Relaxed structures: YSi on ZnSe(110)

The contact is strained to fit the semiconductor's face, in one or more orientations, and the learned potential PET-MAD chose the terminations. DFT then relaxed each cell, with the semiconductor's middle held.

A periodic cell with two interfaces (Se26Si12Y16Zn22), relaxed in r2SCAN:
76
Lattice="4.0073 5.6671 0 -4.0073 5.6671 0 -2.0018 1.8868 38.1751" pbc="T T T"
Zn -2.004 2.834 0
Zn 2.004 2.834 0
Se 0 4.25 0
Se 0 9.917 0
Zn -4.007 5.667 2.004
Zn 0 5.667 2.004
Se -2.004 7.084 2.004
Se 2.004 7.084 2.004
Zn -2.004 2.834 4.007
Se 0 4.25 4.007
Zn -2.004 8.501 4.007
Se 0 9.917 4.007
Zn -4.007 5.667 6.011
Zn 0 5.667 6.011
Se -2.004 7.084 6.011
Se 2.004 7.084 6.011
Se 0 4.198 7.947
Se 0 9.865 7.947
Zn -2.003 2.782 8.086
Zn -2.003 8.449 8.086
Zn -4.007 5.641 9.851
Zn 0 5.641 9.851
Se -2.004 7.119 10.143
Se 2.003 7.119 10.143
Se 0 4.397 11.944
Se 0 10.065 11.944
Y 0 1.588 12.654
Y -0.001 7.255 12.654
Y -2.005 4.503 13.96
Y -2.005 10.171 13.96
Si -2.004 7.397 14.834
Si 2.003 7.397 14.834
Si -4.009 5.972 15.486
Si -0.001 5.972 15.486
Y -0.001 3.143 16.602
Y -0.001 8.81 16.602
Y -2.005 6.094 17.696
Y 2.002 6.094 17.696
Si -2.004 3.3 18.797
Si -2.004 8.967 18.797
Si -4.009 7.495 19.394
Si -0.002 7.495 19.394
Y -0.001 4.702 20.498
Y -0.001 10.37 20.498
Y -2.005 7.658 21.582
Y 2.002 7.658 21.582
Si -2.005 4.831 22.707
Si -2.005 10.498 22.707
Si -0.001 3.406 23.349
Si -0.001 9.073 23.349
Y -4.008 6.307 24.224
Y -0.001 6.307 24.224
Y -2.004 3.52 25.519
Y -2.004 9.188 25.519
Se -2.004 6.305 26.237
Se 2.003 6.305 26.237
Se -4.007 9.007 28.036
Se 0 9.007 28.036
Zn -2.003 7.533 28.333
Zn 2.005 7.533 28.333
Zn 0.001 4.67 30.091
Zn 0.001 10.337 30.091
Se -2.002 6.085 30.232
Se -2.002 11.752 30.232
Zn -2.002 7.554 32.164
Zn 2.005 7.554 32.164
Se -4.005 8.971 32.164
Se 0.002 8.971 32.164
Zn 0.002 4.72 34.168
Se -2.002 6.137 34.168
Zn 0.002 10.388 34.168
Se -2.002 11.804 34.168
Zn -2.002 7.554 36.172
Zn 2.005 7.554 36.172
Se -4.005 8.971 36.172
Se 0.002 8.971 36.172
